Relaxed point defects in Cu2CdGeSeS3 (Cm)

Each is one defect in a periodic cell, named by the atoms that it adds and removes. Nearby atoms may have rearranged, and its site needn't be the most stable one. Unless it was free, the lattice is the bulk crystal's, which may come from another functional.

One interstitial Al atom (AlCd6Cu12Ge6S18Se6, charge +3), relaxed in r2SCAN:
49
Lattice="3.8793 -7.861 -5.3175 3.9934 -7.861 5.3078 -7.8726 -7.861 0.0097" pbc="T T T"
S 1.892 -9.49 -4.267
S -2.041 -13.556 -4.149
Cd -2.026 -15.682 -2.774
Cd 1.644 -11.44 -2.779
Ge 1.846 -7.784 -2.766
Ge -2.114 -11.798 -2.74
S 3.993 -11.833 -1.52
Se 3.764 -15.711 -1.433
S 0.049 -15.759 -1.299
S -3.871 -11.818 -1.33
S 0.105 -7.877 -1.33
Se 3.701 -7.925 -1.291
Se -0.223 -3.898 -1.253
Se -0.175 -19.631 -1.226
Se -0.303 -11.847 -1.205
Se -4.095 -7.834 -1.237
Cu -3.702 -13.742 -0.21
Cu -3.956 -9.953 -0.053
Cu -0.044 -5.992 -0.098
Cu 0.012 -21.709 0.031
Cu -0.005 -17.586 0.029
Cu -0.02 -13.936 0.033
Cu 3.928 -13.642 0.027
Cu -0.069 -9.743 -0.048
Cu -4.005 -5.731 -0.039
Cu 0.02 -1.824 -0.034
Cu 3.943 -18.013 0.168
Cu 3.895 -9.836 0.164
S 5.885 -13.884 1.126
S 1.941 -13.617 1.121
S 1.881 -10.145 1.071
S -5.911 -9.95 1.104
S -2.033 -9.695 1.103
S 1.938 -17.877 1.17
S -1.984 -17.49 1.173
S -1.983 -13.953 1.185
S -1.966 -6.053 1.295
S 1.86 -5.746 1.274
Cd 2.014 -15.731 2.538
Ge 1.938 -11.863 2.549
Cd -1.916 -11.818 2.543
Cd 5.912 -11.769 2.538
Ge -5.792 -11.631 2.539
Cd 2.285 -8.148 2.476
Al -0.033 -5.876 2.546
Ge -1.952 -15.717 2.588
Ge -2.169 -8.022 2.554
S -3.694 -15.676 4.021
S 0.177 -11.778 3.954

One interstitial Al atom (AlCd6Cu12Ge6S18Se6, charge +1), loosely relaxed in r2SCAN:
49
Lattice="3.8793 -7.861 -5.3175 3.9934 -7.861 5.3078 -7.8726 -7.861 0.0097" pbc="T T T"
S 1.954 -9.54 -4.172
S -1.864 -13.81 -4.14
Ge -3.256 -11.749 -3.579
Cd -2.203 -15.995 -2.791
Al -0.122 -13.579 -2.752
Ge 1.882 -7.798 -2.732
Cd -5.947 -11.731 -2.497
Cd 2.145 -11.422 -2.511
S 0.147 -15.559 -1.497
Se -0.106 -19.554 -1.378
Se -0.195 -11.687 -1.438
Se 3.871 -15.688 -1.252
S 4.228 -11.807 -1.276
Se -4.01 -7.915 -1.314
S 0.108 -7.847 -1.324
S -3.741 -11.811 -1.236
Se 3.699 -7.864 -1.193
Se -0.266 -3.87 -1.171
Cu -0.091 -21.635 -0.08
Cu 4.052 -17.802 -0.054
Cu 0.107 -5.964 -0.091
Cu -3.805 -5.856 -0.124
Cu -0.027 -17.471 -0.032
Cu 0.071 -13.663 -0.008
Cu -3.917 -13.643 0.047
Cu 4.013 -13.64 0.046
Cu -3.857 -9.962 -0.002
Cu 4.018 -9.955 0.021
Cu 0.051 -1.745 0.003
Cu 0.102 -9.607 0.1
S 2.021 -17.783 0.954
S -1.92 -13.956 1.094
S -5.871 -10.115 1.082
S -1.921 -9.645 1.119
S -1.945 -17.488 1.196
S 5.922 -13.855 1.238
S 2.018 -13.573 1.158
S 2.026 -10.049 1.167
S 1.964 -5.785 1.171
S -1.988 -5.984 1.339
Cd 2.082 -15.796 2.435
Cd -1.828 -11.835 2.471
Cd 2.147 -7.926 2.549
Ge 2.011 -3.992 2.514
Ge -1.897 -15.688 2.551
Ge 1.965 -11.822 2.564
Ge -1.801 -7.938 2.557
S -3.654 -15.646 3.985
S 0.207 -11.804 3.972

One interstitial Al atom (AlCd6Cu12Ge6S18Se6, charge -1), loosely relaxed in r2SCAN:
49
Lattice="3.8793 -7.861 -5.3175 3.9934 -7.861 5.3078 -7.8726 -7.861 0.0097" pbc="T T T"
S 2.003 -9.464 -4.133
S -2.148 -13.679 -4.036
Ge -2.046 -11.792 -2.83
Ge 1.883 -7.718 -2.703
Cd -2.104 -15.923 -2.48
Al 3.846 -13.718 -2.504
Cd 1.888 -11.378 -2.54
S -3.808 -11.696 -1.455
Se -4.101 -7.88 -1.376
S 0.068 -7.861 -1.361
Se -0.278 -19.662 -1.296
S 0.114 -15.686 -1.295
Se 3.649 -15.74 -1.277
S 4.027 -11.828 -1.3
Se -0.099 -3.873 -1.3
Se -0.282 -11.776 -1.241
Se 3.625 -7.764 -1.068
Cu -4.327 -5.83 -0.153
Cu 0.013 -21.686 -0.056
Cu 0.05 -17.589 -0.112
Cu -3.542 -13.514 -0.136
Cu 0.008 -5.969 -0.139
Cu 0.006 -13.87 -0.006
Cu -3.902 -9.897 0.044
Cu -0.02 -9.687 -0.006
Cu 0.068 -1.821 -0.028
Cu 4.09 -17.805 0.098
Cu 3.924 -13.704 0.075
Cu 3.878 -9.953 0.092
S 2.006 -17.917 1.045
S -1.973 -17.429 1.053
S 5.919 -13.868 1.154
S 1.923 -13.627 1.178
S 1.891 -10.136 1.178
S -5.94 -9.997 1.188
S -1.928 -9.616 1.202
S -1.859 -13.798 1.293
S 1.69 -6.061 1.421
S -1.75 -5.717 1.365
Ge -4.728 -11.97 1.611
Ge -3.203 -7.69 1.707
Cd -1.902 -19.555 2.436
Cd 2.033 -15.807 2.444
Ge -1.979 -15.689 2.492
Ge 1.979 -11.893 2.595
Cd -1.842 -11.568 2.832
Cd 2.024 -8.248 2.82
S -3.678 -15.694 3.978
S 0.3 -11.808 4.125

One interstitial Al atom (AlCd6Cu12Ge6S18Se6, atomic moments summing to 0.7 μB), loosely relaxed in r2SCAN:
49
Lattice="3.8793 -7.861 -5.3175 3.9934 -7.861 5.3078 -7.8726 -7.861 0.0097" pbc="T T T"
S -1.858 -13.798 -4.147
S 1.965 -9.531 -4.146
Ge -3.253 -11.766 -3.591
Cd -2.191 -15.979 -2.766
Al -0.094 -13.608 -2.755
Ge 1.876 -7.788 -2.723
Cd 2.137 -11.467 -2.555
Cd -5.964 -11.72 -2.491
Se -0.201 -11.706 -1.452
Se -0.113 -19.547 -1.373
S 0.026 -15.522 -1.446
S -3.764 -11.848 -1.261
S 4.222 -11.793 -1.278
Se -3.995 -7.906 -1.296
S 0.102 -7.833 -1.321
Se 3.965 -15.68 -1.195
Se 3.685 -7.867 -1.185
Se -0.282 -3.857 -1.171
Cu -0.104 -21.634 -0.085
Cu 0.073 -5.957 -0.067
Cu -3.805 -5.82 -0.141
Cu 4.063 -17.794 -0.046
Cu -0.009 -17.457 -0.034
Cu 0.049 -13.665 0.004
Cu 4.013 -13.628 0.049
Cu -3.852 -9.984 -0.032
Cu 4.038 -9.955 0.031
Cu 0.14 -9.639 0.041
Cu 0.057 -1.741 0.028
Cu -3.924 -13.656 0.057
S 2.031 -17.786 0.96
S -1.875 -9.797 1.008
S -1.941 -13.965 1.127
S -5.857 -10.105 1.085
S -1.931 -17.484 1.213
S 2.01 -13.565 1.151
S 2.043 -10.041 1.157
S 1.952 -5.78 1.173
S 5.932 -13.837 1.26
S -2.01 -5.866 1.315
Cd 2.083 -15.79 2.428
Cd -1.842 -11.836 2.462
Ge -1.778 -8.012 2.532
Ge 2.006 -3.985 2.516
Ge -1.887 -15.689 2.575
Ge 1.95 -11.811 2.555
Cd 2.145 -7.926 2.565
S -3.65 -15.651 4
S 0.194 -11.774 3.954

One interstitial Al atom (AlCd6Cu12Ge6S18Se6, charge +2, atomic moments summing to 0.7 μB), relaxed in r2SCAN:
49
Lattice="3.8793 -7.861 -5.3175 3.9934 -7.861 5.3078 -7.8726 -7.861 0.0097" pbc="T T T"
S 1.877 -9.435 -4.287
S -2.018 -13.581 -4.143
Cd 1.661 -11.438 -2.884
Ge 1.838 -7.765 -2.763
Cd -2 -15.696 -2.723
Ge -2.086 -11.821 -2.734
Se 3.739 -15.701 -1.452
S 3.995 -11.834 -1.513
S -3.856 -11.846 -1.341
S 0.103 -7.85 -1.319
Se 3.687 -7.929 -1.285
Se -0.194 -3.832 -1.293
Se -0.184 -19.658 -1.199
S -0.031 -15.802 -1.166
Se -0.249 -11.848 -1.239
Se -4.089 -7.861 -1.23
Cu -3.686 -13.756 -0.202
Cu 0.008 -5.926 -0.158
Cu -0.067 -9.736 -0.073
Cu -3.993 -5.747 -0.057
Cu -0.018 -13.91 0.037
Cu 3.928 -13.663 0.003
Cu -3.941 -9.985 -0.041
Cu 0.025 -1.8 0.006
Cu 0.024 -21.73 0.055
Cu 3.934 -17.973 0.128
Cu -0.02 -17.648 0.083
Cu 3.891 -9.847 0.162
S 5.885 -13.869 1.135
S 1.947 -13.613 1.124
S 1.877 -10.128 1.07
S -5.899 -9.96 1.116
S -2.006 -9.84 1.082
S 1.946 -17.894 1.182
S -2.009 -17.5 1.199
S -1.985 -13.956 1.21
S -1.896 -5.825 1.182
S 1.86 -5.748 1.293
Cd -1.936 -19.634 2.545
Cd 2.015 -15.733 2.534
Ge 1.946 -11.848 2.541
Cd 2.226 -8.157 2.55
Ge -2.317 -8.02 2.473
Al -0.08 -5.885 2.524
Ge -1.954 -15.724 2.597
Cd -1.924 -11.842 2.581
Ge -5.8 -11.648 2.559
S -3.694 -15.674 4.027
S 0.19 -11.779 3.955
